Relaxed point defects in Nb14S5 (Pnma)

Each is one defect in a periodic cell, named by the atoms that it adds and removes. Nearby atoms may have rearranged, and its site needn't be the most stable one. Unless it was free, the lattice is the bulk crystal's, which may come from another functional.

One interstitial He atom (HeNb112S40), relaxed in r2SCAN with the lattice free:
153
Lattice="0 -6.7852 0 -18.5919 0 0.0147 18.6076 16.963 -19.8941" pbc="T T T"
He 14.566 16.124 -19.587
Nb 6.745 12.732 -19.493
Nb 6.744 16.124 -19.488
S 1.821 11.037 -19.216
Nb 3.762 12.732 -19.207
S 1.821 14.427 -19.216
Nb 3.767 16.124 -19.203
Nb 9.934 12.732 -19.001
Nb 9.938 16.124 -18.997
Nb -0.929 11.029 -18.855
Nb -0.929 14.435 -18.855
S 5.389 11.037 -18.309
S 5.389 14.426 -18.309
Nb 13.338 12.732 -18.246
S 15.286 11.098 -18.104
S 15.286 14.366 -18.104
Nb 13.333 9.339 -18.048
Nb 0.961 9.339 -17.603
Nb 0.957 12.732 -17.603
Nb 7.993 11.035 -17.475
Nb 7.993 14.429 -17.475
Nb 11.179 11.028 -17.164
Nb 11.179 14.435 -17.164
Nb 3.173 7.642 -16.88
Nb 3.173 11.036 -16.88
Nb -2.212 9.339 -16.551
Nb -2.195 12.732 -16.543
Nb 5.552 9.339 -16.363
Nb 5.554 12.732 -16.366
S 9.538 9.339 -16.335
S 9.549 12.732 -16.336
Nb 14.023 7.644 -15.806
Nb 14.023 11.034 -15.806
Nb 0.14 7.644 -15.395
Nb 0.14 11.034 -15.395
S 7.022 7.643 -15.146
S 7.022 11.035 -15.146
Nb 11.872 9.339 -15.027
Nb 11.886 12.732 -15.047
Nb 2.606 5.947 -14.766
Nb 2.606 9.339 -14.766
S -2.257 7.65 -14.675
S -2.257 11.028 -14.675
Nb 9.414 7.642 -14.425
Nb 9.414 11.037 -14.425
Nb 4.736 7.642 -14
Nb 4.736 11.036 -14
Nb -3.743 5.947 -13.472
S 0.263 5.947 -13.483
S 0.267 9.339 -13.485
Nb -3.745 9.339 -13.449
Nb 7.073 5.947 -13.263
Nb 7.073 9.339 -13.264
Nb -6.136 4.252 -12.922
Nb -6.136 7.642 -12.922
Nb 1.895 4.25 -12.647
Nb 1.895 7.643 -12.647
Nb -1.299 4.25 -12.352
Nb -1.299 7.643 -12.352
Nb 10.235 5.947 -12.224
Nb 10.234 9.339 -12.219
S 5.981 4.251 -11.719
S 5.981 7.642 -11.719
S -3.911 4.252 -11.518
Nb 4.056 5.947 -11.545
S -3.911 7.642 -11.518
Nb 4.057 9.339 -11.548
Nb 8.356 4.249 -10.968
Nb 8.356 7.644 -10.968
Nb 0.619 2.554 -10.83
Nb 0.62 5.947 -10.828
Nb -5.548 2.554 -10.623
S -7.494 4.251 -10.596
Nb -5.546 5.947 -10.622
S -7.494 7.642 -10.596
Nb -2.569 2.554 -10.337
Nb -2.567 5.947 -10.34
Nb 2.575 4.251 -9.552
Nb 2.575 7.642 -9.552
S 7.486 2.554 -9.275
Nb 5.547 4.248 -9.262
S 7.485 5.947 -9.274
Nb 5.547 7.645 -9.262
Nb -0.61 4.249 -9.068
Nb -0.61 7.644 -9.068
Nb -8.37 2.554 -8.906
Nb -8.371 5.947 -8.906
S 3.916 2.554 -8.363
S 3.918 5.947 -8.364
Nb -4.059 0.861 -8.338
Nb -4.059 4.247 -8.338
S -5.994 2.554 -8.169
S -5.983 5.947 -8.179
Nb -10.253 0.856 -7.641
Nb -10.253 4.252 -7.641
Nb 1.309 2.554 -7.54
Nb 1.305 5.947 -7.537
Nb -1.883 2.554 -7.26
Nb -1.883 5.947 -7.257
Nb 6.127 -0.839 -6.936
Nb 6.128 2.554 -6.934
Nb -7.086 0.838 -6.635
Nb -7.086 4.27 -6.635
S -0.255 0.858 -6.416
Nb 3.747 0.857 -6.419
S -0.255 4.25 -6.416
Nb 3.747 4.251 -6.419
Nb -4.743 -0.839 -5.909
Nb -4.745 2.554 -5.911
Nb -9.444 -0.839 -5.44
Nb -9.447 2.554 -5.436
S 2.269 -0.839 -5.213
Nb -2.6 0.85 -5.151
S 2.273 2.554 -5.205
Nb -2.6 4.258 -5.151
Nb -11.901 -2.534 -4.804
S -7.047 -0.839 -4.75
Nb -11.901 0.857 -4.804
S -7.057 2.554 -4.774
Nb -0.128 -0.839 -4.511
Nb -0.12 2.554 -4.519
Nb -14.03 -0.839 -4.045
Nb -14.027 2.554 -4.044
Nb -5.564 -2.538 -3.592
Nb -5.564 0.861 -3.592
S -9.556 -2.53 -3.529
S -9.556 0.853 -3.529
Nb 2.232 -2.526 -3.329
Nb 2.232 0.849 -3.329
Nb -3.136 2.554 -3.079
Nb -3.171 -0.839 -3.016
Nb -11.181 -4.231 -2.686
Nb -11.184 -0.839 -2.682
Nb -7.989 -4.231 -2.421
Nb -7.97 -0.839 -2.389
Nb -0.927 -2.542 -2.318
Nb -0.927 0.865 -2.318
S -15.274 -4.231 -1.772
S -15.274 -0.839 -1.762
S -5.461 -4.231 -1.692
S -5.384 -0.839 -1.657
Nb -13.346 -2.536 -1.587
Nb -13.346 0.859 -1.587
Nb 0.949 -4.231 -1.029
Nb 0.937 -0.839 -1.034
Nb -9.891 -5.928 -0.87
Nb -9.891 -2.534 -0.87
Nb -3.713 -5.702 -0.787
Nb -3.713 -2.761 -0.787
S -1.712 -4.231 -0.66
S -1.787 -0.839 -0.728
Nb -6.686 -5.935 -0.368
Nb -6.686 -2.527 -0.368

One interstitial H atom (HNb112S40), relaxed in r2SCAN with the lattice free:
153
Lattice="0 -6.7772 0 -18.6091 0 0.0025 18.6117 16.9429 -19.8425" pbc="T T T"
Nb 6.738 16.096 -19.451
Nb 6.738 12.707 -19.448
S 1.809 11.013 -19.182
Nb 3.751 12.707 -19.162
S 1.809 14.402 -19.182
Nb 3.749 16.096 -19.162
Nb 9.928 12.707 -18.97
Nb 9.928 16.096 -18.97
Nb -0.929 11.012 -18.825
Nb -0.929 14.403 -18.825
Nb 13.372 9.319 -18.256
S 5.386 11.012 -18.283
Nb 13.372 12.707 -18.256
S 5.386 14.403 -18.283
S 15.301 11.013 -18.08
S 15.301 14.402 -18.08
Nb 0.953 9.319 -17.563
Nb 0.952 12.707 -17.565
Nb 8.016 11.013 -17.446
Nb 8.016 14.402 -17.446
Nb 11.209 11.013 -17.155
Nb 11.209 14.402 -17.155
Nb 3.171 7.625 -16.847
Nb 3.171 11.013 -16.847
Nb -2.215 9.319 -16.535
Nb -2.216 12.707 -16.535
Nb 5.566 9.319 -16.34
S 9.578 9.319 -16.318
Nb 5.563 12.707 -16.34
S 9.579 12.707 -16.319
Nb 14.054 7.625 -15.804
Nb 14.054 11.013 -15.804
Nb 0.135 7.628 -15.36
Nb 0.135 11.01 -15.36
S 7.049 7.626 -15.122
S 7.049 11.012 -15.122
Nb 11.917 9.319 -15.04
Nb 11.919 12.707 -15.041
Nb 2.58 5.93 -14.758
S -2.264 7.624 -14.655
Nb 2.616 9.319 -14.73
S -2.264 11.014 -14.655
Nb 9.447 7.625 -14.412
Nb 9.447 11.013 -14.412
Nb 4.765 7.643 -13.979
Nb 4.765 10.995 -13.979
S 0.261 5.93 -13.454
S 0.262 9.319 -13.46
Nb -3.743 5.93 -13.448
H 3.97 5.93 -13.367
Nb -3.745 9.319 -13.449
Nb 7.121 5.93 -13.241
Nb 7.114 9.319 -13.238
Nb -6.131 7.625 -12.929
Nb -6.131 11.013 -12.929
Nb 1.886 4.228 -12.612
Nb 1.886 7.632 -12.612
Nb -1.298 4.234 -12.329
Nb -1.298 7.626 -12.329
Nb 10.267 5.93 -12.208
Nb 10.267 9.319 -12.208
S 6.004 4.234 -11.7
S 6.004 7.627 -11.7
S -3.918 4.236 -11.503
S -3.918 7.624 -11.503
Nb 4.063 9.319 -11.522
Nb 4.062 5.93 -11.425
Nb 8.382 4.236 -10.948
Nb 8.382 7.625 -10.948
Nb 0.615 2.542 -10.801
Nb 0.616 5.93 -10.8
Nb -5.548 2.542 -10.609
S -7.489 4.236 -10.588
Nb -5.548 5.93 -10.609
S -7.489 7.624 -10.588
Nb -2.572 2.542 -10.321
Nb -2.571 5.93 -10.322
Nb 2.573 4.232 -9.518
Nb 2.573 7.628 -9.518
S 7.503 2.542 -9.26
S 7.501 5.93 -9.259
Nb 5.56 4.235 -9.244
Nb 5.56 7.625 -9.244
Nb -0.619 4.236 -9.045
Nb -0.619 7.624 -9.045
Nb -8.367 2.542 -8.9
Nb -8.366 5.93 -8.898
S 3.93 2.542 -8.351
S 3.923 5.93 -8.353
Nb -4.059 0.847 -8.332
Nb -4.059 4.236 -8.332
S -5.987 2.542 -8.154
S -5.986 5.93 -8.154
Nb -10.25 0.847 -7.64
Nb -10.25 4.237 -7.64
Nb 1.292 2.542 -7.522
Nb 1.291 5.93 -7.516
Nb -1.897 2.542 -7.229
Nb -1.898 5.93 -7.228
Nb 6.14 -0.847 -6.924
Nb 6.14 2.542 -6.921
Nb -7.08 0.847 -6.613
Nb -7.08 4.237 -6.613
S -0.267 0.848 -6.391
Nb 3.75 0.847 -6.408
S -0.267 4.236 -6.391
Nb 3.75 4.237 -6.408
Nb -4.744 -0.847 -5.878
Nb -4.744 2.542 -5.878
Nb -9.436 -0.847 -5.438
Nb -9.437 2.542 -5.438
S 2.267 -0.847 -5.199
S 2.268 2.542 -5.199
Nb -2.606 0.847 -5.116
Nb -2.606 4.236 -5.116
Nb -11.91 -2.541 -4.811
Nb -11.91 0.847 -4.811
S -7.038 -0.847 -4.733
S -7.039 2.542 -4.734
Nb -0.131 -0.847 -4.488
Nb -0.13 2.542 -4.488
Nb -14.047 -0.847 -4.051
Nb -14.049 2.542 -4.05
S -9.568 -2.541 -3.535
Nb -5.557 -2.541 -3.526
S -9.568 0.848 -3.535
Nb -5.557 0.847 -3.526
Nb 2.222 -2.541 -3.318
Nb 2.222 0.847 -3.318
Nb -3.167 -0.847 -3.009
Nb -3.167 2.542 -3.008
Nb -11.2 -4.235 -2.697
Nb -11.2 -0.847 -2.698
Nb -8.005 -4.235 -2.409
Nb -8.006 -0.847 -2.409
Nb -0.95 -2.541 -2.29
Nb -0.95 0.848 -2.29
S -15.293 -4.235 -1.775
S -15.292 -0.847 -1.776
S -5.381 -4.235 -1.582
Nb -13.365 -2.541 -1.596
S -5.382 -0.847 -1.581
Nb -13.365 0.848 -1.596
Nb 0.935 -4.235 -1.032
Nb 0.936 -0.847 -1.034
Nb -9.918 -5.93 -0.883
Nb -9.918 -2.541 -0.883
Nb -3.749 -5.93 -0.691
S -1.806 -4.235 -0.674
Nb -3.749 -2.541 -0.691
S -1.806 -0.847 -0.674
Nb -6.729 -5.93 -0.404
Nb -6.729 -2.541 -0.404

One interstitial B atom (BNb112S40), relaxed in r2SCAN with the lattice free:
153
Lattice="0 -6.7763 0 -18.5752 0 -0.0332 18.5396 16.9408 -19.8987" pbc="T T T"
Nb 6.671 12.706 -19.51
Nb 6.671 16.094 -19.51
S 1.786 11.012 -19.281
S 1.733 14.4 -19.27
Nb 17.512 11.012 -19.204
Nb 3.693 12.712 -19.224
Nb 3.693 16.088 -19.224
Nb 17.63 14.4 -19.061
Nb 9.86 12.704 -19.03
Nb 9.86 16.096 -19.03
Nb 13.316 9.305 -18.312
S 5.331 11.012 -18.317
Nb 13.316 12.718 -18.312
S 5.341 14.4 -18.308
S 15.194 11.012 -18.238
S 15.305 14.4 -18.125
Nb 0.896 9.336 -17.625
Nb 0.896 12.688 -17.625
Nb 7.955 11.012 -17.497
Nb 7.954 14.4 -17.494
B -0.585 11.012 -17.153
Nb 11.163 11.012 -17.213
Nb 11.153 14.4 -17.215
Nb 3.14 7.624 -16.886
Nb 3.137 11.012 -16.876
Nb -2.138 9.443 -16.671
Nb -2.138 12.581 -16.671
Nb 5.519 9.318 -16.369
S 9.531 9.319 -16.373
Nb 5.519 12.706 -16.369
S 9.531 12.705 -16.372
Nb 14.028 7.624 -15.864
Nb 14.051 11.012 -15.876
Nb 0.211 7.624 -15.331
S 7.012 7.624 -15.159
Nb 0.201 11.012 -15.161
S 7.01 11.012 -15.156
Nb 11.887 9.318 -15.104
Nb 11.887 12.705 -15.104
S -2.233 7.624 -14.818
Nb 2.599 5.935 -14.747
Nb 2.599 9.312 -14.747
S -2.275 11.012 -14.648
Nb 9.415 7.624 -14.468
Nb 9.415 11.012 -14.467
Nb 4.73 7.624 -14
Nb 4.723 11.012 -14.002
Nb -3.761 5.95 -13.519
Nb -3.761 9.298 -13.519
S 0.257 5.96 -13.403
S 0.257 9.287 -13.403
Nb 7.069 5.934 -13.273
Nb 7.069 9.314 -13.273
Nb -6.14 7.624 -13.016
Nb -6.125 11.012 -13.017
Nb 1.897 4.235 -12.601
Nb 1.909 7.624 -12.612
Nb -1.361 7.624 -12.382
Nb -1.335 4.235 -12.326
Nb 10.234 5.929 -12.258
Nb 10.234 9.318 -12.258
S 5.983 4.235 -11.725
S 5.98 7.624 -11.721
S -3.922 4.235 -11.586
S -3.93 7.624 -11.581
Nb 4.064 5.929 -11.534
Nb 4.064 9.319 -11.534
Nb 8.36 4.235 -10.973
Nb 8.354 7.624 -10.975
Nb 0.601 2.538 -10.805
Nb 0.601 5.933 -10.805
Nb -5.553 2.541 -10.678
S -7.496 4.235 -10.669
Nb -5.553 5.93 -10.678
S -7.499 7.624 -10.667
Nb -2.598 2.535 -10.356
Nb -2.598 5.936 -10.356
Nb 2.568 4.235 -9.54
Nb 2.569 7.624 -9.534
S 7.482 2.542 -9.279
Nb 5.546 4.235 -9.265
S 7.482 5.929 -9.279
Nb 5.546 7.624 -9.26
Nb -0.63 4.235 -9.071
Nb -0.635 7.624 -9.071
Nb -8.372 2.543 -8.97
Nb -8.372 5.928 -8.97
Nb -4.074 0.847 -8.375
S 3.917 2.542 -8.36
Nb -4.077 4.235 -8.366
S 3.917 5.929 -8.36
S -6.001 2.54 -8.219
S -6.001 5.931 -8.219
Nb -10.249 0.847 -7.692
Nb -10.25 4.235 -7.689
Nb 1.295 2.54 -7.537
Nb 1.295 5.931 -7.537
Nb -1.909 2.541 -7.271
Nb -1.909 5.93 -7.271
Nb 6.116 -0.846 -6.93
Nb 6.116 2.541 -6.93
Nb -7.1 0.847 -6.673
Nb -7.103 4.235 -6.674
S -0.275 0.847 -6.426
Nb 3.732 0.847 -6.415
S -0.275 4.235 -6.427
Nb 3.734 4.235 -6.417
Nb -4.768 -0.848 -5.936
Nb -4.768 2.543 -5.936
Nb -9.458 -0.848 -5.473
Nb -9.458 2.542 -5.473
S 2.255 -0.846 -5.205
Nb -2.63 0.847 -5.171
S 2.255 2.54 -5.205
Nb -2.63 4.235 -5.171
Nb -11.905 -2.541 -4.845
S -7.062 -0.845 -4.789
Nb -11.902 0.847 -4.844
S -7.062 2.54 -4.789
Nb -0.145 -0.847 -4.535
Nb -0.145 2.541 -4.535
Nb -14.031 -0.846 -4.086
Nb -14.031 2.54 -4.086
S -9.577 -2.541 -3.563
Nb -5.583 -2.541 -3.574
S -9.575 0.847 -3.562
Nb -5.585 0.847 -3.587
Nb 2.218 -2.541 -3.33
Nb 2.213 0.847 -3.32
Nb -3.209 -0.853 -3.072
Nb -3.209 2.548 -3.072
Nb -11.202 -4.235 -2.717
Nb -11.202 -0.847 -2.717
Nb -8.014 -4.233 -2.443
Nb -0.958 -2.541 -2.366
Nb -8.014 -0.849 -2.443
Nb -0.977 0.847 -2.364
S -15.271 -4.234 -1.798
S -15.271 -0.848 -1.798
S -5.427 -4.232 -1.642
Nb -13.358 -2.541 -1.615
S -5.427 -0.849 -1.642
Nb -13.359 0.847 -1.616
Nb 0.917 -4.234 -1.042
Nb 0.917 -0.848 -1.042
Nb -9.917 -5.929 -0.897
Nb -9.915 -2.541 -0.901
Nb -3.798 -5.929 -0.768
S -1.885 -4.199 -0.794
S -1.885 -0.882 -0.794
Nb -3.784 -2.541 -0.706
Nb -6.744 -5.929 -0.42
Nb -6.731 -2.541 -0.409

One interstitial C atom (CNb112S40), relaxed in r2SCAN with the lattice free:
153
Lattice="0 -6.7727 0 -18.6404 0 -0.0163 18.6229 16.9317 -19.8403" pbc="T T T"
Nb 6.653 12.699 -19.486
Nb 6.688 16.085 -19.474
S 1.807 11.007 -19.199
Nb 3.741 12.699 -19.181
S 1.807 14.391 -19.199
Nb 3.739 16.085 -19.182
Nb 9.617 12.699 -19.005
Nb 9.888 16.085 -18.999
Nb -0.898 11.005 -18.872
Nb -0.898 14.393 -18.872
C 11.694 12.699 -18.685
Nb 13.437 9.313 -18.216
S 5.37 11.002 -18.248
Nb 13.662 12.699 -18.151
S 5.37 14.396 -18.248
S 15.407 10.949 -18.066
S 15.407 14.45 -18.066
Nb 0.958 9.313 -17.578
Nb 0.961 12.699 -17.577
Nb 7.975 10.974 -17.432
Nb 7.975 14.424 -17.432
Nb 11.216 11.066 -17.21
Nb 11.216 14.332 -17.21
Nb 3.166 7.621 -16.842
Nb 3.166 11.004 -16.842
Nb -2.185 9.313 -16.514
Nb -2.185 12.699 -16.533
Nb 5.549 9.313 -16.3
S 9.599 9.313 -16.348
Nb 5.561 12.699 -16.308
S 9.541 12.699 -16.298
Nb 14.084 7.63 -15.792
Nb 14.084 10.995 -15.792
Nb 0.151 7.621 -15.356
Nb 0.151 11.005 -15.356
S 7.048 7.62 -15.098
Nb 11.936 9.313 -15.052
S 7.048 11.005 -15.098
Nb 11.931 12.699 -15.034
Nb 2.611 5.926 -14.731
S -2.254 7.613 -14.659
Nb 2.61 9.313 -14.729
S -2.254 11.012 -14.659
Nb 9.467 7.626 -14.434
Nb 9.467 11 -14.434
Nb 4.747 7.62 -13.964
Nb 4.747 11.005 -13.964
Nb -3.758 5.926 -13.46
S 0.267 5.926 -13.455
Nb -3.748 9.313 -13.462
S 0.264 9.313 -13.454
Nb 7.092 5.926 -13.229
Nb 7.094 9.313 -13.228
Nb -6.149 7.622 -12.949
Nb -6.149 11.004 -12.949
Nb 1.896 4.233 -12.615
Nb 1.896 7.619 -12.615
Nb -1.305 4.234 -12.332
Nb -1.305 7.619 -12.332
Nb 10.268 5.926 -12.216
Nb 10.271 9.313 -12.214
S 5.997 4.232 -11.692
S 5.997 7.621 -11.692
S -3.933 4.233 -11.517
Nb 4.064 5.926 -11.518
S -3.933 7.62 -11.517
Nb 4.063 9.313 -11.517
Nb 8.381 4.234 -10.95
Nb 8.381 7.618 -10.95
Nb 0.608 2.54 -10.806
Nb 0.608 5.926 -10.805
Nb -5.571 2.54 -10.63
S -7.515 4.235 -10.615
Nb -5.571 5.926 -10.625
S -7.515 7.618 -10.615
Nb -2.586 2.54 -10.328
Nb -2.59 5.926 -10.326
Nb 2.567 4.235 -9.529
Nb 2.567 7.618 -9.529
S 7.505 2.54 -9.265
S 7.504 5.926 -9.264
Nb 5.556 4.233 -9.244
Nb 5.556 7.619 -9.244
Nb -0.63 4.234 -9.05
Nb -0.63 7.619 -9.05
Nb -8.383 2.54 -8.926
Nb -8.383 5.926 -8.921
S 3.917 2.54 -8.358
S 3.921 5.926 -8.356
Nb -4.079 0.846 -8.335
Nb -4.079 4.234 -8.335
S -6.006 2.54 -8.172
S -6.006 5.926 -8.17
Nb -10.272 0.848 -7.67
Nb -10.272 4.232 -7.67
Nb 1.285 2.54 -7.529
Nb 1.285 5.926 -7.528
Nb -1.914 2.54 -7.236
Nb -1.916 5.926 -7.234
Nb 6.138 -0.846 -6.932
Nb 6.143 2.54 -6.936
Nb -7.096 0.847 -6.625
Nb -7.096 4.233 -6.625
S -0.282 0.847 -6.399
Nb 3.74 0.846 -6.416
S -0.282 4.233 -6.399
Nb 3.74 4.234 -6.416
Nb -4.766 -0.846 -5.883
Nb -4.765 2.54 -5.883
Nb -9.462 -0.846 -5.472
Nb -9.455 2.54 -5.471
S 2.254 -0.846 -5.206
S 2.255 2.54 -5.206
Nb -2.628 0.844 -5.118
Nb -2.628 4.236 -5.118
Nb -11.945 -2.54 -4.853
Nb -11.945 0.847 -4.853
S -7.068 -0.846 -4.745
S -7.057 2.54 -4.739
Nb -0.145 -0.846 -4.498
Nb -0.143 2.54 -4.499
Nb -14.086 -0.846 -4.081
Nb -14.087 2.54 -4.087
S -9.603 -2.541 -3.581
S -9.603 0.848 -3.581
Nb -5.586 -2.524 -3.508
Nb -5.586 0.831 -3.508
Nb 2.212 -2.538 -3.324
Nb 2.212 0.845 -3.324
Nb -3.198 -0.846 -2.999
Nb -3.171 2.54 -3.015
Nb -11.248 -4.233 -2.743
Nb -11.24 -0.846 -2.747
Nb -8.083 -4.233 -2.43
Nb -8.04 -0.846 -2.436
Nb -0.957 -2.538 -2.303
Nb -0.957 0.846 -2.303
S -15.327 -4.233 -1.8
S -15.332 -0.846 -1.797
Nb -13.414 -2.537 -1.655
Nb -13.414 0.844 -1.655
S -5.38 -4.233 -1.634
S -5.416 -0.846 -1.523
Nb 0.937 -4.233 -1.042
Nb 0.934 -0.846 -1.036
Nb -9.99 -5.958 -0.947
Nb -9.99 -2.508 -0.947
Nb -3.755 -5.908 -0.667
S -1.796 -4.233 -0.682
Nb -3.755 -2.557 -0.667
S -1.801 -0.846 -0.692
Nb -6.756 -5.85 -0.356
Nb -6.756 -2.615 -0.356

One interstitial F atom (FNb112S40), relaxed in r2SCAN with the lattice free:
153
Lattice="0 -6.7802 0 -18.6915 0 0.0129 18.7051 16.9506 -19.8385" pbc="T T T"
Nb 6.764 12.712 -19.443
Nb 6.764 16.104 -19.443
S 1.826 11.018 -19.18
Nb 3.773 12.713 -19.163
S 1.83 14.408 -19.181
Nb 3.773 16.104 -19.163
Nb 9.973 12.713 -18.961
Nb 9.973 16.104 -18.961
Nb -0.929 11.018 -18.806
Nb -0.93 14.408 -18.806
S 5.407 11.018 -18.27
S 5.409 14.408 -18.268
Nb 13.436 9.324 -18.241
Nb 13.436 12.712 -18.241
S 15.375 11.018 -18.072
S 15.375 14.408 -18.073
Nb 0.966 9.321 -17.558
Nb 0.966 12.715 -17.558
Nb 8.047 11.018 -17.451
Nb 8.045 14.408 -17.446
Nb 11.256 11.018 -17.152
Nb 11.258 14.408 -17.152
Nb 3.19 7.628 -16.84
Nb 3.187 11.018 -16.845
Nb -2.218 9.323 -16.527
Nb -2.218 12.713 -16.527
Nb 5.583 9.323 -16.323
S 9.618 9.323 -16.323
Nb 5.583 12.713 -16.323
S 9.618 12.713 -16.323
Nb 14.122 7.628 -15.808
Nb 14.123 11.018 -15.807
Nb 0.142 7.628 -15.358
Nb 0.143 11.018 -15.356
S 7.076 7.628 -15.125
S 7.08 11.018 -15.13
Nb 11.969 9.323 -15.049
Nb 11.969 12.713 -15.049
Nb 2.626 5.935 -14.727
S -2.264 7.628 -14.656
Nb 2.626 9.321 -14.727
S -2.262 11.018 -14.653
Nb 9.484 7.628 -14.428
Nb 9.485 11.018 -14.428
Nb 4.775 7.628 -13.97
Nb 4.775 11.018 -13.981
Nb -3.756 5.932 -13.459
Nb -3.756 9.324 -13.459
S 0.276 5.934 -13.447
S 0.276 9.322 -13.447
Nb 7.133 5.929 -13.251
Nb 7.133 9.327 -13.251
Nb -6.157 7.628 -12.935
Nb -6.159 11.018 -12.936
Nb 1.908 4.238 -12.61
Nb 1.907 7.628 -12.602
Nb -1.293 4.238 -12.342
Nb -1.303 7.628 -12.338
Nb 10.313 5.933 -12.23
Nb 10.313 9.323 -12.23
S 6.047 4.238 -11.721
S 6.051 7.628 -11.716
S -3.954 4.238 -11.516
Nb 4.087 5.93 -11.527
S -3.944 7.628 -11.516
Nb 4.087 9.326 -11.527
Nb 8.436 4.238 -10.969
Nb 8.433 7.628 -10.977
Nb 0.616 2.542 -10.787
Nb 0.616 5.934 -10.787
Nb -5.583 2.542 -10.613
S -7.523 4.238 -10.601
Nb -5.583 5.934 -10.613
S -7.525 7.628 -10.602
Nb -2.602 2.552 -10.34
Nb -2.602 5.924 -10.34
Nb 2.646 4.238 -9.605
Nb 2.577 7.628 -9.468
S 7.6 2.547 -9.268
Nb 5.672 4.238 -9.277
S 7.6 5.929 -9.268
Nb 5.683 7.628 -9.274
Nb -0.698 4.238 -9.055
Nb -0.718 7.628 -9.067
Nb -8.397 2.544 -8.91
Nb -8.397 5.931 -8.91
Nb -4.125 0.848 -8.352
S 4.094 2.513 -8.434
Nb -4.119 4.238 -8.351
S 4.094 5.963 -8.434
S -6.03 2.543 -8.152
S -6.03 5.933 -8.152
Nb -10.267 0.848 -7.628
Nb -10.257 4.238 -7.632
Nb 1.025 2.352 -7.522
F 2.187 4.238 -7.495
Nb 1.025 6.124 -7.522
Nb -2.011 2.538 -7.221
Nb -2.011 5.938 -7.221
Nb 6.222 -0.853 -6.916
Nb 6.222 2.548 -6.916
Nb -7.121 0.848 -6.609
Nb -7.116 4.238 -6.608
Nb 3.789 0.848 -6.41
S -0.393 4.238 -6.398
S -0.439 0.848 -6.301
Nb 3.959 4.238 -6.193
Nb -4.795 -0.85 -5.867
Nb -4.795 2.546 -5.867
Nb -9.457 -0.846 -5.419
Nb -9.457 2.541 -5.419
S 2.255 -0.81 -5.227
S 2.255 2.506 -5.227
Nb -2.683 0.848 -5.083
Nb -2.659 4.238 -5.094
Nb -11.894 -2.542 -4.781
Nb -11.928 0.848 -4.799
S -7.066 -0.847 -4.715
S -7.066 2.543 -4.715
Nb -0.157 -0.856 -4.458
Nb -0.157 2.551 -4.458
Nb -14.09 -0.853 -4.053
Nb -14.09 2.549 -4.053
S -9.587 -2.542 -3.51
Nb -5.593 -2.542 -3.5
S -9.597 0.848 -3.518
Nb -5.593 0.848 -3.497
Nb 2.218 -2.542 -3.339
Nb 2.227 0.848 -3.338
Nb -3.2 -0.85 -2.984
Nb -3.2 2.546 -2.984
Nb -11.23 -4.238 -2.682
Nb -11.23 -0.847 -2.682
Nb -8.038 -4.238 -2.397
Nb -8.038 -0.846 -2.397
Nb -0.964 -2.542 -2.28
Nb -0.967 0.848 -2.28
S -15.366 -4.233 -1.785
S -15.366 -0.851 -1.785
S -5.416 -4.238 -1.557
Nb -13.412 -2.542 -1.586
S -5.416 -0.847 -1.557
Nb -13.431 0.848 -1.623
Nb 0.945 -4.234 -1.054
Nb 0.945 -0.851 -1.054
Nb -9.968 -5.932 -0.87
Nb -9.965 -2.542 -0.865
Nb -3.777 -5.932 -0.678
S -1.824 -4.238 -0.664
Nb -3.777 -2.542 -0.68
S -1.824 -0.846 -0.664
Nb -6.767 -5.932 -0.39
Nb -6.767 -2.542 -0.391
